Relaxed surfaces of HfPdMgLi (P4/nmm)

Miller indices refer to the conventional cell with roughly a = 3.2 Å, c = 14.4 Å. A slab's termination, or an adsorbate's site, needn't be the most stable one. Unless it was free, the lattice is the bulk crystal's, which may come from another functional.

A (001) slab with N added as an adsorbate (8 Hf, 8 Li, 8 Mg, 1 N and 8 Pd atoms), relaxed in RPBE with the first 24 atoms held:
33
Lattice="6.5536 0 0 0 6.5536 0 0 0 27.834" pbc="T T F"
Li 2.458 2.458 6.276
Li 5.734 2.458 6.276
Li 2.458 5.734 6.276
Li 5.734 5.734 6.276
Mg 0.819 0.819 8.302
Mg 4.096 0.819 8.302
Mg 0.819 4.096 8.302
Mg 4.096 4.096 8.302
Pd 2.458 2.458 9.947
Pd 5.734 2.458 9.947
Pd 2.458 5.734 9.947
Pd 5.734 5.734 9.947
Hf 0.819 0.819 11.639
Hf 4.096 0.819 11.639
Hf 0.819 4.096 11.639
Hf 4.096 4.096 11.639
Hf 2.458 2.458 13.695
Hf 5.734 2.458 13.695
Hf 2.458 5.734 13.695
Hf 5.734 5.734 13.695
Pd 0.819 0.819 15.387
Pd 4.096 0.819 15.387
Pd 0.819 4.096 15.387
Pd 4.096 4.096 15.387
Mg 2.458 2.458 17.009
Mg 5.734 5.734 17.009
Mg 2.457 5.734 17.057
Mg 5.734 2.458 17.164
N 2.457 5.734 19.095
Li 1.096 0.542 19.228
Li 3.819 0.542 19.228
Li 1.096 4.373 19.228
Li 3.819 4.373 19.228

A (001) slab (8 Hf, 8 Li, 8 Mg and 8 Pd atoms), relaxed in RPBE with the first 24 atoms held:
32
Lattice="6.5536 0 0 0 6.5536 0 0 0 27.834" pbc="T T F"
Li 2.458 2.458 6.276
Li 5.734 2.458 6.276
Li 2.458 5.734 6.276
Li 5.734 5.734 6.276
Mg 0.819 0.819 8.302
Mg 4.096 0.819 8.302
Mg 0.819 4.096 8.302
Mg 4.096 4.096 8.302
Pd 2.458 2.458 9.947
Pd 5.734 2.458 9.947
Pd 2.458 5.734 9.947
Pd 5.734 5.734 9.947
Hf 0.819 0.819 11.639
Hf 4.096 0.819 11.639
Hf 0.819 4.096 11.639
Hf 4.096 4.096 11.639
Hf 2.458 2.458 13.695
Hf 5.734 2.458 13.695
Hf 2.458 5.734 13.695
Hf 5.734 5.734 13.695
Pd 0.819 0.819 15.387
Pd 4.096 0.819 15.387
Pd 0.819 4.096 15.387
Pd 4.096 4.096 15.387
Mg 2.458 2.458 17.029
Mg 5.734 2.458 17.029
Mg 2.458 5.734 17.028
Mg 5.734 5.734 17.029
Li 0.82 0.818 19.074
Li 4.095 0.818 19.074
Li 0.82 4.097 19.074
Li 4.095 4.097 19.074
